Relaxed point defects in TaRu3 (Pm-3m)

Each is one defect in a periodic cell, named by the atoms that it adds and removes. Nearby atoms may have rearranged, and its site needn't be the most stable one. Unless it was free, the lattice is the bulk crystal's, which may come from another functional.

Hg in place of one Ta atom (HgRu36Ta11), relaxed in r2SCAN:
48
Lattice="3.8717 7.7433 3.8717 3.8717 3.8717 -7.7433 -7.7433 3.8717 3.8717" pbc="T T T"
Ru 1.92 3.872 -5.791
Ru 3.864 5.822 -5.791
Ru 1.936 1.936 -3.872
Ta 0.003 3.872 -3.874
Ru 1.941 5.806 -3.867
Ta 0.028 7.732 -3.877
Ta 3.88 7.743 -3.88
Ru 5.791 9.665 -3.864
Ru 0 1.958 -1.949
Ru -1.936 3.872 -1.936
Ru 1.934 3.876 -1.934
Ru 0 5.81 -1.935
Ru 3.872 5.808 -1.936
Ru -1.926 7.743 -1.926
Ru 1.94 7.743 -1.94
Ru 0.003 9.67 -1.94
Ru 3.867 9.681 -1.941
Ru 1.934 11.611 -1.934
Hg 0 0 0
Ru -1.949 1.958 0
Ta -3.874 3.872 0.003
Ta 0.005 3.909 0.005
Ru -1.935 5.81 0
Ru 1.94 5.817 -0.003
Ta -3.877 7.732 0.028
Ta 0 7.743 0
Ta 3.877 7.754 -0.028
Ru -1.94 9.67 0.003
Ru 1.935 9.676 0
Ta -0.005 11.578 -0.005
Ru 1.949 13.529 0
Ru -3.872 1.936 1.936
Ru -5.791 3.872 1.92
Ru -1.934 3.876 1.934
Ru 1.936 3.872 1.936
Ru -3.867 5.806 1.941
Ru -0.003 5.817 1.94
Ru -1.94 7.743 1.94
Ru 1.926 7.744 1.926
Ru 0 9.676 1.935
Ru -1.934 11.611 1.934
Ru 0 13.529 1.949
Ru -5.791 5.822 3.864
Ru -1.936 5.808 3.872
Ta -3.88 7.743 3.88
Ta -0.028 7.754 3.877
Ru -1.941 9.681 3.867
Ru -3.864 9.665 5.791

Hg in place of one Ru atom (HgRu35Ta12), relaxed in r2SCAN:
48
Lattice="3.8717 7.7433 3.8717 3.8717 3.8717 -7.7433 -7.7433 3.8717 3.8717" pbc="T T T"
Ru 0.016 5.809 -5.805
Hg 3.877 5.811 -5.806
Ta -0.001 3.884 -3.852
Ta 0.005 7.746 -3.87
Ru 1.943 9.687 -3.861
Ru 5.812 9.682 -3.869
Ru 1.914 5.81 -3.841
Ta 3.876 7.824 -3.779
Ru 0.004 5.837 -1.955
Ru -0.001 1.94 -1.931
Ru 1.941 3.875 -1.934
Ru -3.868 5.818 -1.934
Ru -1.903 7.716 -1.935
Ru 1.933 7.755 -1.924
Ru -0.006 9.683 -1.936
Ru 3.888 9.711 -1.915
Ru 1.941 11.618 -1.934
Ru 5.786 11.586 -1.927
Ta 0.002 3.953 -0.08
Ta -3.864 3.873 0
Ru -5.809 5.805 0.01
Ru -1.931 5.811 0.002
Ru 1.948 5.816 -0.007
Ta 0.003 7.748 0.004
Ta 3.877 7.746 0.002
Ru -1.904 9.681 0.033
Ru 1.949 9.681 0.004
Ta 0.009 11.615 -0.001
Ru 1.939 13.549 -0.007
Ta -3.862 7.669 0.084
Ru -5.794 3.866 1.928
Ru -1.958 3.905 1.939
Ru 0.007 5.802 1.938
Ru -1.919 7.742 1.942
Ru 1.929 7.739 1.928
Ru -3.86 9.681 1.934
Ru 0.004 9.682 1.939
Ru -1.919 11.626 1.948
Ru 1.929 11.622 1.932
Ru -3.866 5.784 1.959
Ru -5.775 5.811 3.845
Ru 1.916 9.683 3.842
Ta -3.86 7.737 3.856
Ta 0.002 7.749 3.876
Ru -1.94 9.683 3.872
Ru -5.775 7.778 5.803
Ru -3.879 9.654 5.791
Ta -3.865 11.54 7.655
